Relaxed structures: amorphous Hf44Zr32Al16Ta8 oxide

A learned potential made each cell by melting and quenching, and DFT then relaxed it at 0 K.

A cell of the glass, with its volume free (Al5Hf15O67Ta3Zr11), relaxed in r2SCAN+rVV10:
101
Lattice="10.66 0 0 0 10.66 0 0 0 10.66" pbc="T T T"
Zr 4.963 3.551 0.206
Zr 2.859 0.636 0.256
O 6.378 2.025 0.267
Hf 5.882 9.029 0.287
Hf 9.783 10.412 0.44
O 1.224 6.86 0.468
O 3.283 2.533 0.707
O 0.87 4.032 0.684
O 2.466 9.182 0.652
O 0.783 0.826 0.752
Hf 8 5.502 0.939
Hf 2.566 5.155 1.314
O 6.918 7.314 1.315
O 8.999 1.227 1.512
Al 7.239 1.181 1.563
O 8.753 3.801 1.697
O 7.333 10.013 1.713
Zr 10.536 2.609 1.754
Al 0.23 7.535 1.814
O 4.458 4.66 1.869
O 10.12 9.131 1.945
O 9.347 6.704 2.034
O 3.335 6.837 2.126
O 3.523 0.289 2.182
O 5.088 8.751 2.224
Hf 8.134 8.366 2.607
Zr 3.134 8.806 2.603
O 6.912 5.143 2.676
Zr 5.289 6.502 2.879
O 6.767 2.107 2.958
O 1.349 1.979 3.268
O 1.903 4.823 3.258
O 1.018 7.493 3.392
O 9.929 3.215 3.749
Hf 7.898 3.761 3.713
Ta 2.919 1.027 3.849
O 2.011 9.913 3.941
O 4.139 2.582 4.011
O 6.781 7.654 4.066
Al 5.784 1.632 4.394
O 9.044 8.681 4.407
Zr 0.308 5.426 4.498
O 4.863 5.449 4.509
O 8.919 5.417 4.526
O 4.028 8.061 4.489
O 6.928 0.135 4.623
O 4.579 0.214 4.615
O 10.356 0.204 4.635
Hf 3.306 4.344 4.751
Hf 0.407 8.928 4.833
Hf 5.681 9.163 5.13
Hf 0.271 2.103 5.256
O 6.519 3.081 5.258
O 1.145 3.958 5.566
O 2.299 1.426 5.71
O 10.58 6.988 5.699
Hf 8.576 10.585 5.655
O 8.961 1.944 5.925
Zr 8.445 6.988 5.856
O 2.701 5.932 6.062
O 7.419 8.76 6.419
O 1.754 9.152 6.428
Hf 3.243 7.841 6.463
O 3.913 3.679 6.646
O 7.298 5.542 6.601
O 9.89 9.448 6.799
O 4.88 8.777 6.865
Zr 6.128 4.067 7.046
O 4.894 0.897 7.314
O 0.335 1.403 7.268
Zr 3.209 1.864 7.545
O 7.703 0.371 7.57
O 9.826 3.839 7.799
O 9.13 7.225 7.916
Hf 0.788 10.191 7.934
O 5.029 5.586 8.032
Hf 9.108 1.948 8.061
Zr 2.979 5.142 8.072
O 7.199 2.796 8.249
O 2.993 7.241 8.389
Zr 8.103 9.117 8.435
O 1.893 3.367 8.581
O 0.947 5.767 8.626
O 2.38 0.464 8.85
Hf 6.053 1.117 8.933
O 4.641 2.742 8.984
O 9.774 10.652 9.072
O 1.006 8.539 9.178
Ta 0.214 4.003 9.331
Ta 10.336 7.074 9.329
O 6.656 7.899 9.271
Al 5.516 6.525 9.45
O 7.269 10.319 9.915
O 9.87 2.5 9.961
O 3.438 5.073 10.125
O 9.534 5.479 10.142
Al 2.615 7.885 10.069
O 4.743 10.59 10.223
O 9.265 8.406 10.263
O 6.354 5.193 10.377
O 4.433 7.619 10.392

A cell of the glass, with its volume free (Al5Hf15O67Ta3Zr11), relaxed in r2SCAN+rVV10:
101
Lattice="10.8041 0 0 0 10.8041 0 0 0 10.8041" pbc="T T T"
O 5.097 2.735 0.027
Al 4.606 0.989 0.055
O 8.282 9.799 0.084
O 8.71 6.638 0.225
O 10.622 3.392 0.332
Zr 4.411 6.779 0.348
O 6.289 0.476 0.391
O 2.584 5.745 0.626
O 1.442 10.415 0.681
O 2.809 8.286 0.77
O 3.388 1.071 1.325
O 5.663 5.487 1.381
Ta 6.627 9.575 1.372
Al 5.288 3.73 1.546
O 0.126 5.747 1.638
O 8.665 4.42 1.758
O 0.928 2.009 1.907
O 4.753 9.609 1.926
Ta 2.887 10.012 1.957
O 7.486 7.966 2.123
O 3.703 3.621 2.164
Hf 8.878 6.408 2.26
Zr 1.825 6.84 2.25
Hf 10.617 3.698 2.474
O 3.81 6.822 2.565
O 1.511 8.819 2.769
Hf 2.62 2.297 3.035
O 6.152 3.7 3.127
O 7.071 10.233 3.084
O 9.197 2.412 3.532
O 1.573 4.222 3.481
Hf 5.342 5.957 3.484
O 2.858 0.219 3.611
O 10.153 10.349 3.577
O 7.435 5.928 3.672
O 9.526 7.684 3.799
O 9.766 4.945 3.897
Zr 7.849 3.88 4.17
Hf 7.438 8.533 4.191
O 1.236 6.764 4.264
O 5.679 7.747 4.332
O 0.879 1.984 4.488
Hf 0.48 8.905 4.542
Ta 10.145 1.068 4.654
O 3.456 2.343 4.893
O 4.285 4.947 4.873
Hf 2.136 5.164 5.256
O 2.393 9.255 5.277
Hf 9.669 6.218 5.42
O 6.886 2.687 5.523
Zr 3.258 0.331 5.716
O 7.935 9.904 5.842
O 7.964 7.437 5.924
O 0.29 10.511 5.874
O 5.188 0.933 6.021
Zr 4.926 3.168 5.971
O 8.215 4.946 6.07
O 10.459 8.007 6.228
O 9.34 1.434 6.441
O 0.437 5.4 6.443
O 2.89 6.727 6.402
Zr 7.12 0.869 6.622
Al 2.947 8.43 6.676
O 2.941 4.089 6.94
Al 8.742 8.671 6.998
O 2.058 1.327 7.062
O 4.133 9.62 7.151
O 5.701 4.678 7.302
Hf 7.228 6.193 7.454
O 5.448 7.218 7.474
Hf 10.778 0.413 7.703
O 1.656 8.552 7.876
Al 2.767 2.638 8.005
Zr 3.99 5.848 7.955
Hf 0.502 6.823 8.031
O 9.264 6.952 8.028
O 4.527 2.533 8.104
O 7.273 2.188 8.206
O 9.534 9.744 8.206
O 7.414 8.24 8.438
O 6.653 10.666 8.428
Hf 5.426 8.989 8.704
O 2.054 5.721 8.785
O 7.466 5.083 9.139
O 1.318 0.166 9.155
Hf 6.042 3.559 9.172
O 3.751 7.702 9.244
O 10.485 5.262 9.386
O 9.889 1.273 9.583
O 1.946 2.806 9.596
O 4.736 5.214 9.735
Zr 7.847 0.946 9.824
Hf 9.028 8.225 9.819
Zr 2.168 9.188 9.779
O 0.245 8.023 9.874
O 4.023 10.397 9.884
Zr 1.333 4.695 10.346
O 7.662 2.879 10.523
Zr 8.897 4.562 10.503
Hf 0.792 1.431 10.711
O 5.846 8.301 10.721

A cell of the glass, with its volume free (Al5Hf15O67Ta3Zr11), relaxed in r2SCAN+rVV10:
101
Lattice="10.6728 0 0 0 10.6728 0 0 0 10.6728" pbc="T T T"
O 3.68 1.43 0.028
O 3.819 4.241 0.024
O 1.146 8.877 0.194
Hf 4.918 10.323 0.396
Hf 8.361 8.354 0.534
O 6.455 5.659 0.899
Zr 2.181 2.353 1.254
O 5.443 2.832 1.346
O 9.467 9.838 1.338
O 0.846 0.862 1.408
O 8.966 6.723 1.431
Ta 2.11 7.851 1.489
O 3.875 8.826 1.576
Zr 4.769 4.995 1.877
O 3.082 6.149 2.098
O 7.177 8.454 2.206
O 5.709 0.091 2.419
O 0.6 3.478 2.441
O 0.758 6.662 2.416
O 3.188 3.613 2.539
O 3.241 1.12 2.583
Zr 7.577 6.261 2.733
O 1.338 9.032 2.836
O 9.127 1.342 2.942
Ta 4.875 2.1 2.982
O 7.995 4.227 3.087
O 5.458 6.632 3.063
Hf 5.315 8.585 3.094
Zr 0.222 0.15 3.24
Zr 1.754 4.946 3.317
O 5.291 3.978 3.606
Hf 7.75 10.594 3.586
Hf 9.6 3.203 3.719
O 9.561 9.51 3.95
O 6.577 1.901 4.019
O 8.951 6.871 4.073
Zr 0.046 7.747 4.085
O 3.8 8.865 4.477
Al 6.824 3.848 4.587
O 6.616 9.085 4.561
O 10.575 4.92 4.68
O 10.654 1.775 4.835
O 1.909 6.663 4.782
O 1.367 10.46 4.983
O 4.211 1.742 5.07
O 2.176 3.949 5.143
O 6.917 5.589 5.054
O 7.903 0.448 5.448
O 8.477 3.502 5.503
Zr 3.346 10.561 5.541
Hf 8.821 5.739 5.834
O 3.984 5.443 6.035
Hf 3.435 7.452 5.951
Hf 6.293 1.375 6.113
O 5.823 3.444 6.137
O 10.473 7.258 6.116
Hf 1.207 5.361 6.341
Al 6.541 8.863 6.331
O 5.267 10.348 6.384
Ta 0.375 0.918 6.458
Hf 3.71 3.362 6.455
O 5.3 7.62 6.546
O 7.89 7.447 6.593
O 10.065 10.066 6.821
O 2.251 1.303 6.86
Zr 5.845 5.669 7.049
O 2.775 9.142 6.984
O 10.21 5.087 7.447
O 7.719 5.008 7.526
O 10.475 2.353 7.624
O 2.399 6.7 7.637
Hf 9.295 8.421 7.645
O 7.466 9.564 7.665
O 7.292 1.684 7.838
O 2.062 4.004 7.757
O 4.374 1.905 8.059
Zr 8.521 3.292 8.14
O 4.54 4.304 8.203
O 0.121 7.482 8.758
O 1.071 10.42 8.805
Zr 2.81 0.89 8.911
Al 0.649 3.51 8.917
Zr 1.961 8.446 8.898
O 5.694 6.356 8.951
Hf 7.571 0.137 9.208
Hf 3.075 5.418 9.225
Al 10.136 5.831 9.276
O 9.162 9.383 9.53
O 6.969 3.835 9.61
O 9.686 4.031 9.595
O 8.502 6.649 9.594
O 3.624 9.807 9.553
O 9.109 1.288 9.798
Hf 5.215 2.911 9.788
O 1.132 5.124 9.751
O 1.438 2.236 9.887
Al 7.011 5.644 9.871
O 6.049 1.075 10.124
O 2.846 7.155 10.28
Hf 10.5 0.056 10.483
O 6.614 9.364 10.479

A cell of the glass, with its volume free (Al5Hf15O65Ta3Zr10), relaxed in r2SCAN+rVV10:
98
Lattice="10.5863 0 0 0 10.5863 0 0 0 10.5863" pbc="T T T"
O 0.675 7.128 0.062
Al 3.984 9.224 0.119
O 9.562 4.774 0.15
Ta 5.412 3.839 0.365
Zr 2.657 6.405 0.366
O 2.095 9.979 0.442
O 7.204 3.178 0.476
Al 9.684 6.493 0.634
Hf 7.289 8.877 0.656
Zr 0.394 3.251 0.757
O 1.792 4.756 1.054
O 2.154 2.157 1.237
O 4.497 5.319 1.205
Hf 8.282 1.39 1.257
O 6.724 0.089 1.415
O 3.63 7.875 1.413
O 4.211 10.425 1.511
O 9.175 9.986 1.59
O 4.731 2.775 1.883
O 9.828 2.282 2.152
O 6.423 7.845 2.185
O 9.14 6.829 2.251
Hf 2.97 3.747 2.487
O 0.951 8.504 2.645
Hf 2.553 9.835 2.584
Zr 5.414 0.955 2.787
O 7.245 2.101 2.83
Hf 4.668 6.911 3
O 0.941 0.397 3.168
O 1.042 3.762 3.184
O 6.364 5.378 3.341
Ta 10.172 9.604 3.254
O 3.081 5.694 3.355
Hf 7.734 7.042 3.56
O 3.588 8.49 3.793
O 3.671 0.476 3.957
O 6.166 10.12 4.136
Zr 10.452 2.449 4.169
Hf 6.936 3.593 4.154
O 8.483 8.903 4.154
O 9.335 0.635 4.294
O 8.91 3.907 4.342
O 5.323 2.339 4.448
O 3.096 3.498 4.559
O 5.672 7.432 4.859
Hf 1.831 5.144 4.994
O 0.07 6.228 5.018
O 0.383 9.189 5.29
Zr 4.638 9.3 5.319
Ta 7.751 10.564 5.262
O 1.497 1.655 5.519
O 7.564 1.857 5.54
O 7.992 6.533 5.468
Hf 3.655 1.839 5.587
O 0.305 3.853 5.714
O 2.318 6.959 5.826
Al 0.574 7.604 6.107
O 7.071 4.305 6.202
Hf 9.278 5.159 6.231
O 3.213 10.417 6.346
Zr 1.224 10.498 6.629
O 5.986 10.486 6.559
Hf 6.404 6.539 6.733
Al 6.776 2.664 6.864
O 8.514 10.136 6.864
O 5.062 2.642 6.987
O 2.278 4.652 7.047
O 4.67 5.596 7.057
O 10.311 1.367 7.218
O 4.698 8.21 7.219
O 9.978 6.95 7.309
Hf 0.915 2.997 7.472
O 1.49 8.455 7.56
O 2.818 2.191 7.717
Zr 3.155 6.956 7.68
O 7.136 8.096 7.837
O 9.781 4.041 7.962
Hf 3.983 3.934 8.106
O 7.939 5.777 8.088
O 7.687 2.269 8.289
Hf 5.832 9.655 8.411
Al 8.735 7.567 8.459
Hf 9.043 0.57 8.598
O 1.304 0.21 8.759
O 9.715 9.186 8.939
O 5.955 4.451 9.212
Zr 8.197 4.064 9.255
O 3.229 5.536 9.256
O 4.205 10.527 9.362
O 1.227 2.869 9.527
O 7.401 10.328 9.542
O 2.99 8.033 9.55
Zr 1.046 8.925 9.557
Zr 2.655 1.296 9.932
O 4.123 2.87 9.931
O 9.437 1.871 10.195
O 5.611 8.544 10.225
O 8.466 7.398 10.272
